Relaxed structures from a DFT study of P on O's site in SnO2 (P42/mnm)

They can include metastable forms and reference structures, such as a clean host or a free molecule. Learned potentials proposed many of the starting structures, and made any amorphous part.

A periodic cell (O79PSn40, charge +3), relaxed in HSE06:
120
Lattice="9.5091 -4.7546 -6.3757 -4.7546 -9.5091 6.3757 -9.5091 4.7546 -6.3757" pbc="T T T"
O 1.109 -0.9 -11.308
O -1.398 -1.475 -9.636
O 1.456 -3.314 -9.497
O -3.332 1.488 -9.549
O 0.916 -0.894 -8.063
O -0.901 -3.859 -7.968
O 3.868 -3.798 -7.988
Sn -2.32 -2.393 -7.992
O -3.769 -0.941 -8.007
O -3.868 -5.753 -7.939
Sn 2.395 -2.325 -7.944
O -5.595 0.895 -7.938
Sn 8.259 -4.352 -6.775
O -1.499 -6.217 -6.387
O 3.299 -6.18 -6.373
Sn 0.048 -4.755 -6.381
Sn -4.757 -4.731 -6.379
Sn 4.688 -4.735 -6.363
O -3.295 -3.315 -6.405
O 1.484 -3.287 -6.382
O -6.165 -1.486 -6.372
O -1.438 -1.493 -6.398
Sn -4.659 -0.108 -6.375
Sn -0.005 -0.018 -6.432
O -3.336 1.451 -6.369
O -3.13 -8.382 -6.324
O 6.23 -3.324 -6.348
O -7.895 1.383 -6.336
O 3.849 -8.567 -4.759
O -5.763 -8.549 -4.802
O -0.892 -8.502 -4.805
Sn 7.115 -7.187 -4.798
O -3.894 -5.761 -4.818
O 0.921 -5.704 -4.779
O 5.7 -5.671 -4.811
O -5.688 -3.853 -4.783
O -0.93 -3.917 -4.804
O 3.826 -3.798 -4.753
Sn -7.116 -2.386 -4.774
Sn -2.36 -2.448 -4.802
Sn 2.366 -2.322 -4.793
O -3.781 -0.962 -4.758
O -8.523 -0.888 -4.777
O 0.909 -0.906 -4.826
O -5.533 0.891 -4.776
Sn 2.427 -7.097 -4.75
Sn -7.203 -7.021 -4.719
Sn -2.328 -7.032 -4.733
Sn -7.042 2.124 -4.66
O -3.3 -8.066 -3.254
O -10.936 -1.376 -3.259
O -1.459 -10.974 -3.22
Sn 4.775 -9.514 -3.188
Sn -4.823 -9.435 -3.231
Sn -0.052 -9.439 -3.205
O 6.25 -8.088 -3.184
O 1.46 -8.041 -3.185
O 3.329 -6.189 -3.164
Sn -4.796 -4.783 -3.185
Sn -0.003 -4.781 -3.189
Sn 4.805 -4.772 -3.207
Sn -9.546 -4.729 -3.158
O -3.328 -3.41 -3.224
O -8.047 -3.3 -3.175
O 1.404 -3.294 -3.23
O -1.502 -1.608 -3.192
O -6.173 -1.436 -3.195
Sn -9.491 0.006 -3.194
Sn -4.663 -0.046 -3.15
O -6.27 -6.174 -3.145
O -1.472 -6.188 -3.135
O -3.239 1.454 -3.143
Sn 2.394 -2.611 -1.669
Sn -11.785 -2.273 -1.685
Sn 2.258 -11.652 -1.618
O 0.814 -10.345 -1.59
O -5.701 -8.565 -1.624
O -0.975 -8.558 -1.614
O 3.826 -8.615 -1.609
Sn -7.17 -7.139 -1.565
Sn -2.439 -7.134 -1.585
Sn 2.394 -7.136 -1.589
O -8.667 -5.7 -1.559
O -3.892 -5.714 -1.59
O 0.983 -5.642 -1.596
O -5.665 -3.806 -1.593
O -0.865 -3.849 -1.572
Sn -2.428 -2.523 -1.635
Sn -7.09 -2.344 -1.615
O -8.593 -0.948 -1.595
O -10.404 -3.789 -1.542
O -3.764 -0.907 -1.539
O 1.118 -0.995 -1.128
O -1.453 -10.918 0.004
O 3.221 -10.895 0.019
Sn -0.066 -9.406 0.021
O -3.304 -8.07 -0.012
O 1.441 -8.026 0.002
O -1.454 -6.224 -0.009
O -6.301 -6.149 0
Sn -4.802 -4.762 0.003
Sn 0.011 -4.804 0.006
Sn -9.339 -4.631 0.019
O -3.3 -3.371 -0.002
O -7.955 -3.246 0.01
O -1.505 -1.521 -0.042
O -11.127 -5.89 0.136
P -12.537 -5.152 0.123
O -5.708 -8.555 1.457
O 0.838 -10.403 1.603
O -0.943 -8.557 1.631
Sn -7.144 -7.142 1.582
Sn -2.405 -7.115 1.569
O -8.631 -5.681 1.608
O -3.87 -5.688 1.586
O -0.847 -3.793 1.563
Sn -4.844 -9.443 3.119
O -3.198 -8.003 3.205
O -6.2 -6.215 3.185
O -1.522 -10.957 3.263

A periodic cell (O79PSn40, charge +3), relaxed in DD-r2SCAN (24.3% exact exchange):
120
Lattice="9.4416 -4.7208 -6.343 -4.7208 -9.4416 6.343 -9.4416 4.7208 -6.343" pbc="T T T"
O 1.103 -0.899 -11.231
O -1.39 -1.457 -9.587
O -3.303 1.464 -9.493
O 1.437 -3.293 -9.441
Sn -2.307 -2.378 -7.953
O -3.745 -0.941 -7.962
O 0.906 -0.888 -8.021
O -3.854 -5.725 -7.89
O -0.901 -3.831 -7.925
O 3.825 -3.773 -7.945
Sn 2.372 -2.309 -7.896
O -5.555 0.89 -7.89
Sn 8.196 -4.3 -6.807
O -1.49 -6.177 -6.356
O -3.276 -3.299 -6.377
O -1.429 -1.483 -6.366
Sn -0.01 -0.021 -6.395
O -3.121 -8.327 -6.288
O 3.275 -6.132 -6.337
Sn -4.736 -4.694 -6.338
Sn 0.042 -4.726 -6.347
Sn 4.648 -4.689 -6.321
O 1.461 -3.264 -6.342
O 6.122 -3.273 -6.268
O -6.127 -1.471 -6.335
Sn -4.626 -0.11 -6.338
O -7.841 1.363 -6.293
O -3.306 1.432 -6.332
O -5.711 -8.493 -4.818
O -0.893 -8.444 -4.774
Sn 7.067 -7.122 -4.78
O -3.865 -5.718 -4.79
O 0.912 -5.666 -4.751
O 5.65 -5.639 -4.782
O -0.935 -3.898 -4.78
Sn -2.351 -2.438 -4.782
Sn 2.344 -2.307 -4.759
O 0.898 -0.901 -4.791
O -5.498 0.881 -4.752
O 3.823 -8.501 -4.735
Sn -7.156 -6.981 -4.693
Sn -2.313 -6.982 -4.708
Sn 2.409 -7.046 -4.722
O -5.638 -3.804 -4.743
O 3.772 -3.782 -4.709
Sn -7.069 -2.368 -4.742
O -3.758 -0.966 -4.731
O -8.47 -0.887 -4.746
Sn -6.995 2.104 -4.626
O -1.45 -10.897 -3.197
Sn -4.792 -9.366 -3.227
Sn -0.049 -9.381 -3.182
Sn 4.739 -9.448 -3.17
O -3.282 -8.01 -3.238
O 1.445 -7.987 -3.167
O 6.208 -8.034 -3.173
Sn -4.765 -4.752 -3.164
Sn -0.009 -4.748 -3.17
Sn 4.767 -4.742 -3.184
O -3.306 -3.39 -3.203
O -7.997 -3.277 -3.15
O 1.382 -3.27 -3.206
O -1.488 -1.612 -3.191
O -10.868 -1.367 -3.236
O -6.131 -1.419 -3.172
Sn -9.433 0.005 -3.175
O -6.223 -6.138 -3.127
O -1.462 -6.146 -3.114
O 3.301 -6.145 -3.141
Sn -9.486 -4.695 -3.136
Sn -4.629 -0.041 -3.131
O -3.232 1.448 -3.136
Sn 2.372 -2.598 -1.652
Sn -11.715 -2.266 -1.673
Sn 2.257 -11.583 -1.591
O 0.815 -10.28 -1.579
O -5.661 -8.506 -1.618
O -0.97 -8.502 -1.598
O 3.802 -8.545 -1.6
Sn -7.119 -7.09 -1.553
Sn -2.422 -7.091 -1.574
Sn 2.373 -7.089 -1.576
O -3.862 -5.677 -1.578
O 0.973 -5.605 -1.585
O -5.627 -3.779 -1.58
O -0.862 -3.818 -1.558
Sn -2.409 -2.499 -1.63
Sn -7.042 -2.326 -1.601
O -8.537 -0.944 -1.584
O -8.606 -5.664 -1.546
O -10.342 -3.767 -1.525
O -3.728 -0.889 -1.525
O 1.112 -1.013 -1.096
O -1.489 -1.48 -0.056
O -1.448 -10.842 0.014
Sn -0.057 -9.353 0.027
O -3.287 -8.018 -0.011
O 1.428 -7.972 0.009
O -1.446 -6.178 -0.008
O -6.251 -6.108 0.004
Sn 0.01 -4.77 0.009
Sn -4.764 -4.727 0.006
Sn -9.276 -4.603 0.025
O -3.272 -3.341 -0.003
O -7.904 -3.224 0.013
O 3.166 -10.761 0.056
P -12.448 -5.122 0.139
O -11.044 -5.852 0.155
O -5.664 -8.499 1.464
O 0.825 -10.331 1.615
O -0.938 -8.493 1.623
Sn -7.092 -7.092 1.581
Sn -2.39 -7.07 1.562
O -8.569 -5.644 1.601
O -3.838 -5.649 1.579
O -0.845 -3.757 1.555
Sn -4.81 -9.389 3.118
O -3.173 -7.959 3.183
O -6.161 -6.159 3.166
O -1.52 -10.877 3.258

A periodic cell (O79PSn40, charge +3), relaxed in r2SCAN:
120
Lattice="9.5192 -4.7596 -6.4013 -4.7596 -9.5192 6.4013 -9.5192 4.7596 -6.4013" pbc="T T T"
O 1.078 -0.903 -11.402
O -1.397 -1.478 -9.668
O -3.328 1.488 -9.596
O 1.445 -3.326 -9.53
O 0.914 -0.899 -8.082
O -3.875 -5.762 -7.966
O -0.911 -3.869 -7.994
O 3.88 -3.791 -8.011
Sn -2.32 -2.396 -8.012
Sn 2.39 -2.331 -7.976
O -3.764 -0.944 -8.035
O -5.587 0.893 -7.966
Sn 8.285 -4.369 -6.773
O -3.148 -8.38 -6.368
O -1.504 -6.213 -6.401
O 3.296 -6.185 -6.395
Sn 0.042 -4.761 -6.399
Sn 4.7 -4.753 -6.391
Sn -4.753 -4.728 -6.401
O 6.305 -3.361 -6.42
O -3.294 -3.307 -6.413
O 1.479 -3.292 -6.4
O -6.171 -1.49 -6.391
O -1.431 -1.485 -6.408
Sn -4.661 -0.114 -6.394
Sn -0.006 -0.016 -6.446
O -7.927 1.386 -6.371
O -3.325 1.438 -6.389
O 3.849 -8.575 -4.771
O -5.765 -8.546 -4.821
O -0.911 -8.516 -4.835
Sn 7.12 -7.204 -4.802
Sn 2.422 -7.109 -4.765
O -3.904 -5.763 -4.83
O 0.914 -5.717 -4.794
O 5.718 -5.675 -4.834
O -5.7 -3.862 -4.802
O -0.924 -3.898 -4.807
O 3.859 -3.789 -4.784
Sn -7.129 -2.391 -4.79
Sn -2.342 -2.428 -4.805
Sn 2.377 -2.333 -4.81
O -3.764 -0.951 -4.759
O -8.541 -0.898 -4.789
O 0.906 -0.905 -4.805
O -5.54 0.899 -4.794
Sn -7.199 -7.018 -4.737
Sn -2.335 -7.036 -4.745
Sn -7.072 2.123 -4.683
O -3.307 -8.079 -3.264
O -10.977 -1.405 -3.26
O -1.486 -10.974 -3.241
Sn 4.776 -9.519 -3.193
Sn -4.827 -9.45 -3.237
Sn -0.075 -9.443 -3.22
O 1.452 -8.057 -3.194
O 6.251 -8.099 -3.184
O -6.274 -6.169 -3.154
O 3.33 -6.192 -3.175
Sn -4.794 -4.772 -3.194
Sn -0.001 -4.79 -3.195
Sn 4.817 -4.781 -3.219
Sn -9.55 -4.745 -3.169
O -3.308 -3.386 -3.23
O -8.057 -3.315 -3.186
O 1.412 -3.307 -3.245
O -1.454 -1.547 -3.161
O -6.184 -1.436 -3.205
Sn -9.515 -0.012 -3.199
Sn -4.679 -0.043 -3.157
O -1.478 -6.189 -3.14
O -3.236 1.45 -3.139
Sn 2.407 -2.622 -1.676
Sn -11.813 -2.289 -1.666
Sn 2.237 -11.635 -1.637
O 0.78 -10.354 -1.591
O -5.705 -8.571 -1.62
O -0.994 -8.56 -1.619
O 3.821 -8.626 -1.607
Sn -7.176 -7.149 -1.572
Sn -2.451 -7.136 -1.584
Sn 2.392 -7.144 -1.592
O -8.681 -5.721 -1.56
O -3.897 -5.712 -1.593
O 0.979 -5.652 -1.595
O -10.424 -3.796 -1.552
O -5.664 -3.8 -1.597
O -0.87 -3.848 -1.576
Sn -2.427 -2.524 -1.615
Sn -7.104 -2.35 -1.617
O -8.614 -0.962 -1.596
O -3.767 -0.92 -1.545
O 1.099 -0.964 -1.2
O -1.473 -10.917 0.008
O 3.248 -10.939 -0.007
Sn -0.089 -9.401 0.026
O -3.322 -8.082 -0.001
O 1.432 -8.038 0.006
O -6.305 -6.16 0.008
O -1.466 -6.237 0.005
Sn -4.814 -4.767 0.01
Sn 0.001 -4.814 0.012
Sn -9.361 -4.644 0.017
O -3.307 -3.384 0.014
O -7.965 -3.263 0.013
O -1.494 -1.54 -0.021
O -11.165 -5.902 0.094
P -12.575 -5.153 0.083
O -5.714 -8.567 1.514
O 0.837 -10.422 1.593
Sn -7.165 -7.144 1.592
Sn -2.431 -7.135 1.59
O -8.659 -5.699 1.618
O -3.889 -5.709 1.605
O -0.86 -3.811 1.583
O -0.972 -8.575 1.658
Sn -4.842 -9.46 3.134
O -6.21 -6.217 3.2
O -1.518 -10.972 3.274
O -3.273 -8.052 3.254
